Relaxed structures from a DFT study of Cd on Ta's site in TaC (Fm-3m)

They can include metastable forms and reference structures, such as a clean host or a free molecule. Learned potentials proposed many of the starting structures, and made any amorphous part.

A periodic cell (C64CdTa63), relaxed in PBEsol:
128
Lattice="0 8.8778 8.8778 8.8778 0 8.8778 8.8778 8.8778 0" pbc="T T T"
Ta 2.214 0.001 2.216
C 2.218 2.222 2.22
Ta 4.437 2.221 2.219
C 4.437 4.44 2.218
Ta 6.656 4.44 2.219
C 6.655 6.659 2.22
Ta 8.876 6.662 2.216
C 8.876 8.879 2.302
Ta 4.437 0.001 4.438
Ta 2.218 2.222 4.439
C 4.437 2.22 4.438
Ta 6.656 2.221 4.438
C 2.216 4.44 4.438
Ta 4.436 4.44 4.438
C 6.657 4.44 4.438
Ta 8.876 4.44 4.439
C 4.437 6.661 4.439
Ta 6.656 6.659 4.439
C 8.876 6.662 4.441
Ta 11.096 6.659 4.439
C 6.659 8.879 4.441
C 11.093 8.879 4.44
C 8.876 11.096 4.441
Ta 8.876 8.88 4.481
Ta 6.659 0.001 6.66
Ta 4.436 2.221 6.657
C 6.656 2.222 6.657
Ta 8.876 2.218 6.661
Ta 2.217 4.44 6.657
C 4.437 4.44 6.659
Ta 6.656 4.441 6.658
C 8.876 4.443 6.66
Ta 11.095 4.441 6.657
C 2.218 6.659 6.657
Ta 4.437 6.659 6.658
C 6.655 6.659 6.657
Ta 8.876 6.661 6.659
C 11.096 6.659 6.657
Ta 13.314 6.659 6.658
C 4.439 8.879 6.66
Ta 6.657 8.879 6.659
C 8.876 8.879 6.681
Ta 11.094 8.879 6.659
C 13.312 8.879 6.66
C 6.655 11.1 6.657
Ta 8.876 11.098 6.659
C 11.096 11.1 6.657
C 8.876 13.316 6.66
Cd 8.876 0.002 8.878
Ta 6.659 2.218 8.877
Ta 11.092 2.218 8.877
C 8.876 2.304 8.877
Ta 4.437 4.44 8.877
C 6.659 4.443 8.877
C 11.093 4.443 8.877
Ta 13.315 4.44 8.877
Ta 8.876 4.483 8.877
Ta 2.214 6.663 8.877
C 4.439 6.662 8.877
Ta 6.657 6.661 8.877
C 8.876 6.683 8.877
Ta 11.094 6.661 8.877
C 13.312 6.662 8.877
Ta 15.537 6.663 8.877
C 2.3 8.879 8.877
Ta 4.479 8.879 8.877
C 6.68 8.879 8.877
Ta 8.875 8.879 8.877
C 11.072 8.879 8.877
Ta 13.272 8.879 8.877
C 15.451 8.879 8.877
C 4.439 11.096 8.877
Ta 6.657 11.097 8.877
C 8.876 11.075 8.877
Ta 11.094 11.098 8.877
C 13.313 11.096 8.877
C 6.659 13.316 8.877
Ta 8.875 13.276 8.877
C 11.093 13.316 8.877
C 8.876 15.455 8.877
Ta 8.876 2.219 11.093
Ta 6.655 4.441 11.097
C 8.876 4.443 11.094
Ta 11.096 4.441 11.097
Ta 4.437 6.66 11.097
C 6.655 6.659 11.098
Ta 8.876 6.661 11.095
C 11.096 6.659 11.098
Ta 13.314 6.66 11.097
C 4.439 8.879 11.095
Ta 6.658 8.879 11.096
C 8.876 8.879 11.073
Ta 11.094 8.879 11.096
C 13.312 8.879 11.094
Ta 15.537 8.879 11.094
C 6.655 11.1 11.098
Ta 8.876 11.098 11.095
C 11.096 11.1 11.098
Ta 13.314 11.099 11.097
C 15.533 11.099 11.097
C 8.876 13.316 11.094
Ta 11.096 13.318 11.097
C 13.315 13.318 11.095
C 11.096 15.537 11.097
Ta 8.876 4.44 13.316
Ta 6.655 6.659 13.316
C 8.876 6.662 13.314
Ta 11.096 6.659 13.315
C 6.659 8.879 13.314
Ta 8.876 8.88 13.274
C 11.093 8.879 13.314
Ta 13.315 8.879 13.316
C 8.876 11.096 13.314
Ta 11.096 11.099 13.315
C 13.315 11.097 13.316
Ta 15.534 11.099 13.317
C 11.094 13.318 13.316
Ta 13.315 13.318 13.316
C 15.535 13.318 13.316
C 13.314 15.539 13.316
Ta 8.876 6.663 15.538
C 8.876 8.879 15.453
Ta 11.092 8.879 15.538
C 11.096 11.099 15.535
Ta 13.315 11.099 15.535
C 13.315 13.318 15.537
Ta 15.534 13.318 15.535
C 15.533 15.537 15.535
